Relaxed point defects in Zr2Ca2Ag3AuO8 (P2)

Each is one defect in a periodic cell, named by the atoms that it adds and removes. Nearby atoms may have rearranged, and its site needn't be the most stable one. Unless it was free, the lattice is the bulk crystal's, which may come from another functional.

Au in place of one O atom (Ag12Au5Ca8O31Zr8, charge -3), loosely relaxed in r2SCAN:
64
Lattice="4.7939 -6.8539 5.5525 4.7939 6.8539 5.5525 -3.476 0 11.0523" pbc="T T T"
O 0.295 0.685 2.07
Au 2.328 -2.435 2.928
O -0.376 -0.707 4.816
Ag 1.543 2.542 5.4
Zr 4.747 -5.992 5.541
Zr 4.681 0.855 5.547
Ag 1.574 -0.947 5.591
O 3.494 2.468 6.023
O 3.572 -4.359 6.063
O 3.572 -0.901 6.299
O 5.003 0.853 7.636
O -1.336 0.784 7.671
O 5.173 4.434 7.993
Ca 3.726 -4.34 8.337
Au 0.647 -2.372 8.286
Ca 3.758 2.625 8.312
Zr 3.893 6.035 8.311
Zr 3.849 -0.702 8.382
Ag 0.6 0.784 8.369
Au 5.896 -2.528 8.647
O 2.606 -2.351 8.79
O 2.508 4.512 8.808
O 2.557 0.777 9.089
O -2.158 -0.676 10.407
O 4.248 -0.669 10.504
O 4.4 2.408 10.572
O 4.301 -4.457 10.674
Ag -0.139 2.277 10.776
Ag 6.36 -0.861 10.908
Ag -0.212 -0.683 11.049
Ag 6.394 2.503 11.036
Zr 3.095 -5.995 11.146
Ca 3.073 -2.564 11.111
Ca 3.115 4.29 11.107
Zr 3.122 0.917 11.19
O 1.752 -4.462 11.522
O 1.868 2.418 11.538
O 8.275 -0.812 11.789
O 1.717 -0.7 11.769
O 3.417 0.73 13.25
O 3.366 -2.375 13.429
O 3.489 4.456 13.391
Ag -1.179 1.826 13.632
Ca 2.032 -4.301 13.811
Au 5.332 -2.393 13.904
Zr 1.965 -0.81 13.867
Ag 5.393 0.729 13.896
Ca 2.077 2.589 13.873
Zr 2.025 5.978 13.863
O 0.806 -2.428 14.425
O 0.724 0.72 14.527
O 7.35 0.689 14.606
O 1.06 4.44 14.597
O 2.504 -0.648 15.831
O 2.558 -4.579 15.969
O 2.589 2.287 16.149
Ag 4.689 -0.665 16.298
Ag 4.571 2.296 16.591
Ca 1.665 -2.618 16.7
Ca 1.497 4.257 16.724
O 6.74 -0.721 17.322
Au 4.517 -2.601 18.135
Ag 3.674 -0.087 19.039
O 5.604 0.697 20.094

Au in place of one O atom (Ag12Au5Ca8O31Zr8, charge +2, atomic moments summing to 0.8 μB), loosely relaxed in r2SCAN:
64
Lattice="4.7939 -6.8539 5.5525 4.7939 6.8539 5.5525 -3.476 0 11.0523" pbc="T T T"
Au 1.707 0.11 2.054
Au 2.344 -2.483 2.762
Ag 2.684 2.12 3.398
O -0.491 -0.813 4.77
Ca 4.747 -2.609 5.52
Ag 1.498 -0.774 5.455
Ag 1.452 2.426 5.806
O 3.5 2.374 6.038
O 3.545 -4.537 6.111
O 3.455 -0.726 6.207
O -1.301 0.689 7.553
O 5.212 0.684 7.624
O 5.232 -2.34 7.798
O 5.169 4.419 7.872
Ca 3.995 -4.24 8.339
Au 0.683 -2.436 8.271
Zr 3.865 -0.849 8.286
Ag 0.655 0.689 8.264
Ca 3.964 2.495 8.332
Zr 3.71 5.842 8.34
O 2.634 -2.456 8.742
O 2.541 4.309 8.785
O 2.599 0.709 8.995
O -2.216 -0.759 10.257
O 4.348 -0.767 10.352
O 4.34 -4.485 10.61
O 4.34 2.339 10.619
Ag -0.211 -0.842 10.907
Zr 3.058 -6.005 11.042
Ca 3.027 -2.6 11.053
Ag 6.317 -0.748 11.123
Zr 3.044 0.826 11.082
Ca 3.025 4.18 11.089
Ag 6.327 2.339 11.156
Ag -0.289 2.269 11.267
O 1.775 -4.511 11.528
O 1.748 2.322 11.619
O 1.713 -0.762 11.736
O 8.352 -0.679 11.834
O 3.506 0.647 13.148
O 3.459 -2.375 13.347
O 3.521 4.459 13.347
Zr 2.203 5.968 13.743
Ca 2.253 -4.268 13.786
Au 5.394 -2.445 13.805
Zr 2.108 -0.849 13.809
Ag 5.498 0.706 13.782
Ca 2.347 2.537 13.869
O 0.866 4.454 14.244
O 0.829 -2.442 14.26
O 0.929 0.735 14.523
O 7.495 0.731 14.465
O 2.587 -0.786 15.893
O 2.57 -4.516 16.088
O 2.597 2.385 16.159
Zr 1.234 -5.997 16.376
Ag 4.556 -0.804 16.587
Zr 1.339 0.83 16.597
Ag 4.577 2.389 16.649
Ca 1.32 4.253 16.587
O 6.539 -0.765 17.248
Au 3.711 -2.216 19.276
Ag 3.697 0.781 19.309
O 5.672 0.753 19.954

Au in place of one O atom (Ag12Au5Ca8O31Zr8, charge -2, atomic moments summing to 0.7 μB), loosely relaxed in r2SCAN:
64
Lattice="4.7939 -6.8539 5.5525 4.7939 6.8539 5.5525 -3.476 0 11.0523" pbc="T T T"
O 0.305 0.712 2.064
Au 2.354 -2.404 2.91
O -0.415 -0.738 4.84
Ag 1.539 2.484 5.447
Zr 4.718 -5.987 5.535
Zr 4.718 0.854 5.545
Ag 1.561 -0.989 5.59
O 3.498 2.428 6.047
O 3.56 -4.352 6.059
O 3.577 -0.893 6.292
O 5.083 0.791 7.64
O -1.321 0.786 7.657
O 5.207 4.46 7.952
Ca 3.701 -4.345 8.33
Au 0.658 -2.377 8.26
Ag 0.625 0.791 8.339
Ca 3.86 2.62 8.326
Zr 3.914 6.034 8.318
Zr 3.815 -0.705 8.368
Au 5.902 -2.524 8.738
O 2.609 -2.355 8.792
O 2.539 4.492 8.765
O 2.581 0.796 9.062
O -2.159 -0.677 10.424
O 4.259 -0.648 10.489
O 4.311 -4.487 10.64
O 4.372 2.448 10.598
Ag -0.159 2.258 10.724
Zr 3.094 -6.005 11.145
Ca 3.107 -2.568 11.109
Ag 6.294 -0.866 11.073
Ag -0.207 -0.7 11.074
Ag 6.368 2.562 11.068
Ca 3 4.292 11.078
Zr 3.121 0.931 11.187
O 1.766 -4.453 11.5
O 1.818 2.39 11.543
O 8.257 -0.799 11.798
O 1.736 -0.708 11.771
O 3.43 0.743 13.24
O 3.504 4.455 13.345
O 3.384 -2.386 13.427
Ag -1.169 1.774 13.647
Ca 2.003 -4.3 13.789
Au 5.355 -2.405 13.879
Zr 2.005 -0.81 13.855
Ag 5.405 0.72 13.883
Ca 2.088 2.599 13.865
Zr 2.119 5.978 13.899
O 0.827 -2.407 14.427
O 0.757 0.722 14.534
O 1.05 4.47 14.532
O 7.354 0.676 14.605
O 2.567 -0.644 15.843
O 2.535 -4.596 15.949
O 2.588 2.319 16.142
Ag 4.68 -0.612 16.341
Ag 4.584 2.368 16.544
Ca 1.645 -2.62 16.675
Ca 1.43 4.261 16.688
O 6.628 -0.687 17.358
Au 4.405 -2.639 18.084
Ag 3.662 -0.068 19.204
O 5.582 0.659 20.074

Au in place of one Ca atom (Ag12Au5Ca7O32Zr8, charge +1), loosely relaxed in r2SCAN:
64
Lattice="4.7939 -6.8539 5.5525 4.7939 6.8539 5.5525 -3.476 0 11.0523" pbc="T T T"
O 0.686 0.426 1.922
O -0.437 -0.7 4.808
Ag 1.591 2.452 5.333
Ag 1.541 -0.762 5.537
Ca 4.763 -2.611 5.609
O 3.526 2.358 6.03
O 3.512 -0.748 6.256
O 3.54 -4.484 6.383
O -1.326 0.733 7.563
O 5.212 0.689 7.666
O 5.268 4.381 7.833
O 5.04 -2.639 8.006
Au 0.483 -2.297 8.313
Zr 3.802 -0.805 8.347
Ag 0.631 0.757 8.331
Ca 3.922 2.577 8.318
Zr 4.063 5.971 8.274
Au 3.937 -4.339 8.388
Au 7.037 -2.537 8.417
Ag 7.157 0.738 8.373
O 2.646 4.529 8.732
O 2.38 -2.114 8.84
O 2.618 0.785 9.021
O -2.197 -0.748 10.269
O 4.362 -4.39 10.378
O 4.348 -0.722 10.379
O 4.376 2.404 10.621
Ca 3.006 -2.549 11.023
Ag -0.207 -0.786 11.017
Ag -0.225 2.406 11.04
Ca 3.042 4.269 11.038
Zr 3.081 -5.984 11.095
Ag 6.313 -0.776 11.107
Zr 3.084 0.895 11.118
Ag 6.33 2.41 11.309
O 1.826 -4.465 11.524
O 1.77 2.394 11.546
O 1.754 -0.704 11.799
O 8.294 -0.725 11.789
O 3.511 0.738 13.19
O 3.521 -2.395 13.344
O 3.344 4.481 13.34
Ca 2.19 -4.255 13.832
Au -1.044 -2.457 13.834
Au 5.481 -2.36 13.809
Ag -0.942 0.646 13.794
Ag 5.534 0.812 13.786
Ca 2.138 2.579 13.834
Zr 2.055 6.016 13.785
Zr 2.223 -0.857 13.852
O 0.902 -2.397 14.334
O 0.746 4.491 14.266
O 7.573 0.881 14.418
O 0.957 0.719 14.562
O 2.61 -0.793 15.947
O 2.557 -4.458 16.11
O 2.62 2.389 16.112
Ag 4.593 -0.752 16.537
Zr 1.388 -6.036 16.614
Zr 1.372 0.863 16.636
Ag 4.622 2.445 16.56
Ca 1.311 4.241 16.575
O 6.553 -0.669 17.221
O 5.649 0.763 20.093

Au in place of one Ca atom (Ag12Au5Ca7O32Zr8, charge -1), relaxed in r2SCAN:
64
Lattice="4.7939 -6.8539 5.5525 4.7939 6.8539 5.5525 -3.476 0 11.0523" pbc="T T T"
O 0.452 0.71 2.092
O -0.486 -0.713 4.806
Ag 1.439 -0.561 5.539
Ag 1.576 2.458 5.476
Ca 4.778 4.255 5.535
Au 3.496 -2.598 5.766
O 3.472 -4.621 5.946
O 3.558 2.371 6.012
O 3.443 -0.598 6.216
O 5.248 0.702 7.636
O -1.293 0.75 7.599
O 5.184 4.465 7.853
O 5.305 -2.362 8.217
Ca 4.007 -4.25 8.274
Au 0.694 -2.397 8.332
Zr 3.971 -0.882 8.335
Ag 0.669 0.743 8.302
Ca 3.9 2.559 8.281
Zr 3.886 6.021 8.29
Au 7.262 -2.415 8.488
O 2.636 -2.396 8.837
O 2.617 4.457 8.771
O 2.634 0.707 8.985
O -2.148 -0.802 10.349
O 4.356 -0.698 10.403
O 4.296 2.393 10.535
O 4.363 -4.467 10.573
Ag 6.255 2.196 11.018
Zr 3.053 -5.939 11.076
Ca 3.109 -2.577 11.114
Ag -0.182 -0.85 11.083
Ag 6.337 -0.824 11.082
Zr 3.024 0.87 11.068
Ag -0.143 2.382 11.053
Ca 3.083 4.275 11.064
O 1.805 -4.433 11.599
O 1.812 2.435 11.598
O 1.791 -0.72 11.752
O 8.307 -0.748 11.784
O 3.507 0.724 13.128
O 3.511 -2.401 13.41
O 3.55 4.474 13.355
Au -1.105 -2.381 13.688
Ag -1.049 0.757 13.84
Ag 5.468 0.753 13.818
Ca 2.267 2.579 13.844
Zr 2.234 6.013 13.819
Ca 2.149 -4.223 13.927
Au 5.459 -2.406 13.861
Zr 2.193 -0.86 13.88
O 0.853 -2.341 14.036
O 0.97 4.444 14.277
O 0.916 0.749 14.536
O 7.427 0.779 14.528
O 2.728 -0.603 15.857
O 2.718 -4.634 16.088
O 2.638 2.438 16.122
Zr 1.453 -6.031 16.594
Ag 4.641 -0.735 16.587
Zr 1.437 0.87 16.596
Ag 4.618 2.496 16.644
O 6.581 -0.728 17.317
Ag 3.742 0.691 19.395
O 5.718 0.69 20.075

Au in place of one Zr atom (Ag12Au5Ca8O32Zr7, charge -3), relaxed in r2SCAN:
64
Lattice="4.7939 -6.8539 5.5525 4.7939 6.8539 5.5525 -3.476 0 11.0523" pbc="T T T"
O 0.437 0.654 2.081
O -0.557 -0.742 4.826
Ag 1.441 -0.799 5.285
O 3.419 -0.726 5.527
Zr 4.69 0.804 5.542
Ag 1.514 2.397 5.544
Ca 4.761 -2.572 5.568
Ca 4.802 4.237 5.585
O 3.512 -4.514 6.003
O 3.493 2.399 6.074
O 5.626 -3.085 7.549
O 5.23 0.672 7.567
O -1.363 0.779 7.556
O 5.198 4.427 7.89
Au 3.962 -0.912 8.202
Ca 3.953 -4.262 8.296
Au 0.758 -2.327 8.276
Ag 7.156 0.581 8.343
Ca 3.903 2.468 8.347
Zr 3.897 5.982 8.297
Ag 0.52 0.955 8.373
O 2.677 -2.447 8.813
O 2.594 4.444 8.752
O 2.312 1.144 9.259
O -2.159 -0.741 10.371
O 4.321 -4.484 10.592
O 4.333 2.466 10.62
O 4.363 -0.594 10.91
Zr 2.995 -5.951 11.043
Ca 3.149 -2.487 11.052
Ag -0.216 -0.753 11.105
Zr 3.031 0.912 11.092
Ag 6.315 2.443 11.102
Ca 2.989 4.268 11.075
Ag -0.201 2.464 11.153
Ag 6.333 -0.717 11.263
O 1.762 -4.408 11.516
O 8.329 -0.76 11.777
O 1.733 -0.717 11.793
O 1.78 2.49 11.774
O 3.463 0.748 13.275
O 3.461 -2.405 13.414
O 3.586 4.573 13.352
Ca 2.113 -4.252 13.795
Au -1.095 -2.421 13.793
Zr 2.166 -0.802 13.85
Ag 5.44 0.721 13.85
Ag -1.042 0.899 13.79
Au 5.417 -2.424 13.878
Ca 2.358 2.624 13.938
Zr 2.216 6.029 13.852
O 0.862 -2.394 14.234
O 1.018 4.477 14.365
O 7.406 0.73 14.511
O 0.955 0.826 14.451
O 2.616 -0.744 15.907
O 2.63 -4.512 16
O 2.579 2.38 16.195
Zr 1.379 -5.96 16.614
Ag 4.55 -0.808 16.653
Ag 4.552 2.42 16.666
O 6.515 -0.71 17.337
Au 3.933 -2.726 19.266
O 5.658 0.698 20.088

Au in place of one Zr atom (Ag12Au5Ca8O32Zr7, charge -2, atomic moments summing to 0.9 μB), relaxed in r2SCAN:
64
Lattice="4.7939 -6.8539 5.5525 4.7939 6.8539 5.5525 -3.476 0 11.0523" pbc="T T T"
O 0.437 0.715 2.096
O -0.523 -0.756 4.831
Ag 1.466 -0.778 5.344
Ca 4.711 -2.547 5.533
Zr 4.741 0.839 5.535
Ag 1.537 2.419 5.533
O 3.438 -0.679 5.674
O 3.512 -4.494 6.032
O 3.52 2.426 6.048
O -1.316 0.742 7.59
O 5.259 0.719 7.562
O 5.294 -2.532 7.739
O 5.22 4.442 7.876
Ca 3.928 -4.258 8.312
Au 0.671 -2.386 8.321
Au 3.927 -0.894 8.303
Ag 0.642 0.722 8.333
Ca 3.928 2.493 8.315
Zr 3.915 5.991 8.309
O 2.621 4.439 8.753
O 2.584 -2.499 8.865
O 2.568 0.758 9.074
O -2.162 -0.728 10.351
O 4.343 -4.493 10.592
O 4.332 2.422 10.583
O 4.398 -0.675 10.946
Zr 3.026 -5.962 11.067
Ca 3.135 -2.543 11.086
Ag -0.203 -0.774 11.069
Zr 3.094 0.845 11.083
Ag -0.198 2.43 11.079
Ag 6.315 2.421 11.093
Ca 3.02 4.251 11.069
Ag 6.369 -0.773 11.287
O 1.774 -4.446 11.562
O 1.778 2.416 11.613
O 8.362 -0.75 11.786
O 1.747 -0.733 11.781
O 3.453 0.772 13.238
O 3.487 -2.404 13.434
O 3.504 4.514 13.367
Ca 2.176 -4.258 13.835
Au -1.08 -2.416 13.796
Zr 2.188 -0.813 13.839
Ag -1.054 0.762 13.806
Ca 2.205 2.61 13.849
Zr 2.183 6.023 13.838
Au 5.444 -2.423 13.884
Ag 5.432 0.756 13.867
O 0.878 -2.396 14.24
O 0.886 4.5 14.314
O 0.926 0.782 14.446
O 7.413 0.725 14.531
O 2.62 -0.74 15.896
O 2.605 -4.454 16.102
O 2.598 2.404 16.096
Zr 1.356 -5.963 16.614
Ag 4.564 -0.785 16.626
Ag 4.579 2.427 16.596
Ca 1.353 4.251 16.612
O 6.53 -0.72 17.323
Au 3.725 -2.417 19.339
Ag 3.713 0.681 19.364
O 5.681 0.738 20.091
